Relaxed structures: Fm-3m Cs2TeCl6(111) on Fd-3m Si(111)

1 cell of Cs2TeCl6(111) on 4 of Si(111), with [01-1] along [10-1]; the film is strained by +4.6% and +4.6% in the plane and −2.8% along its normal. The learned potential PET-MAD placed the film on the substrate, for up to three pairs of terminations. DFT then relaxed up to 6 Å on each side of the interface, with the rest of the substrate held and the rest of the film rigid, and the same atoms of each slab alone.

The interface (24 Cl, 8 Cs, 4 H, 64 Si and 4 Te atoms), relaxed in r2SCAN+rVV10:
104
Lattice="7.6806 0 0 -3.8403 6.6516 0 0 0 61.44" pbc="T T F"
H 0.012 0.006 6.531
H 3.852 0.006 6.531
H -1.909 3.332 6.531
H 1.932 3.332 6.531
Si 0.009 0.004 8.025
Si 3.849 0.004 8.025
Si -1.912 3.33 8.025
Si 1.929 3.33 8.025
Si 1.928 1.111 8.781
Si 5.768 1.111 8.781
Si 0.008 4.437 8.781
Si 3.848 4.437 8.781
Si 1.929 1.112 11.13
Si 5.77 1.112 11.13
Si 0.009 4.438 11.13
Si 3.85 4.438 11.13
Si 0.01 2.22 11.909
Si 3.85 2.22 11.909
Si -1.911 5.546 11.909
Si 1.93 5.546 11.909
Si 0 2.217 14.256
Si 3.84 2.217 14.256
Si -1.92 5.543 14.256
Si 1.92 5.543 14.256
Si 0 0 15.04
Si 3.84 0 15.04
Si -1.92 3.326 15.04
Si 1.92 3.326 15.04
Si 0 0 17.392
Si 3.84 0 17.392
Si -1.92 3.326 17.392
Si 1.92 3.326 17.392
Si 1.92 1.109 18.175
Si 5.76 1.109 18.175
Si 0 4.434 18.175
Si 3.84 4.434 18.175
Si 1.92 1.109 20.527
Si 5.76 1.109 20.527
Si 0 4.434 20.527
Si 3.84 4.434 20.527
Si 0 2.217 21.311
Si 3.84 2.217 21.311
Si -1.92 5.543 21.311
Si 1.92 5.543 21.311
Si 0 2.217 23.663
Si 3.84 2.217 23.663
Si -1.92 5.543 23.663
Si 1.92 5.543 23.663
Si 0 0 24.447
Si 3.84 0 24.447
Si -1.92 3.326 24.447
Si 1.92 3.326 24.447
Si 3.836 0.011 26.804
Si 1.921 3.325 26.805
Si 5.753 3.322 26.805
Si 3.838 6.651 26.801
Si 1.909 1.109 27.595
Si 5.764 1.105 27.597
Si -0.004 4.44 27.584
Si 3.838 4.439 27.599
Si 2.001 1.167 29.95
Si 5.666 1.161 29.954
Si 3.837 4.296 29.962
Si -0.006 4.42 29.958
Si -1.96 5.563 30.6
Si 1.95 5.555 30.603
Si -0.009 2.175 30.658
Si 3.834 2.185 31.035
Cl -0.018 2.245 32.786
Cl -2.042 5.635 32.776
Cl 2.031 5.584 32.779
Cs 3.907 3.064 34.508
Te -0.006 5.439 35.001
Cl 1.787 5.109 36.579
Cl -1.794 5.328 36.615
Cs -0.052 1.927 37.246
Cl 4.177 1.69 37.359
Cl 0.036 0.022 40.114
Cl 1.97 3.156 40.113
Cl -1.706 3.266 40.119
Cs 0.099 6.58 40.139
Te 0.101 2.146 41.55
Cl 1.908 1.031 42.987
Cl 5.914 1.139 42.983
Cl 0.157 4.266 42.988
Cs 3.94 4.364 42.963
Cl 3.877 2.24 45.943
Cl -1.871 5.374 45.943
Cl 2.135 5.483 45.949
Cs 0.099 2.146 45.968
Te 3.942 4.363 47.379
Cl 5.748 3.248 48.816
Cl 2.074 3.356 48.812
Cl -3.683 6.484 48.817
Cs 0.1 6.581 48.793
Cl 5.775 0.939 51.801
Cl 2.151 1.012 51.801
Cs 3.938 4.368 51.808
Cl 0.054 4.49 51.801
Te 0.102 6.585 53.303
Cs 0.105 2.153 54.49
Cl 3.978 2.065 54.705
Cl 1.92 5.471 54.709
Cl -1.769 5.557 54.7

The strained slab of Fm-3m Cs2TeCl6(111) alone (24 Cl, 8 Cs and 4 Te atoms), relaxed in r2SCAN+rVV10:
36
Lattice="7.6806 0 0 -3.8403 6.6516 0 0 0 33.6" pbc="T T F"
Cl 2.101 1.049 6.562
Cl 5.796 0.976 6.56
Cl 0.038 4.457 6.553
Cs 3.933 4.373 6.775
Te 0.087 6.591 7.958
Cl 3.969 2.025 9.465
Cs 0.088 2.161 9.46
Cl 1.874 5.511 9.464
Cl -1.744 5.587 9.465
Cl 0.022 0.032 12.451
Cl 1.956 3.166 12.45
Cl -1.72 3.276 12.456
Cs 0.084 6.59 12.476
Te 0.087 2.156 13.887
Cl 1.894 1.041 15.324
Cl 5.9 1.149 15.32
Cl 0.143 4.276 15.325
Cs 3.926 4.373 15.3
Cs 0.084 2.156 18.305
Cl 3.863 2.249 18.28
Cl -1.885 5.383 18.28
Cl 2.12 5.493 18.286
Te 3.928 4.373 19.716
Cl 2.06 3.366 21.15
Cs 0.086 6.59 21.13
Cl 5.734 3.258 21.153
Cl -3.697 6.493 21.154
Cl 5.761 0.949 24.138
Cl 2.137 1.022 24.138
Cs 3.924 4.378 24.145
Cl 0.04 4.499 24.138
Te 0.088 6.594 25.64
Cs 0.091 2.163 26.827
Cl 3.963 2.075 27.042
Cl 1.906 5.481 27.047
Cl -1.783 5.566 27.038
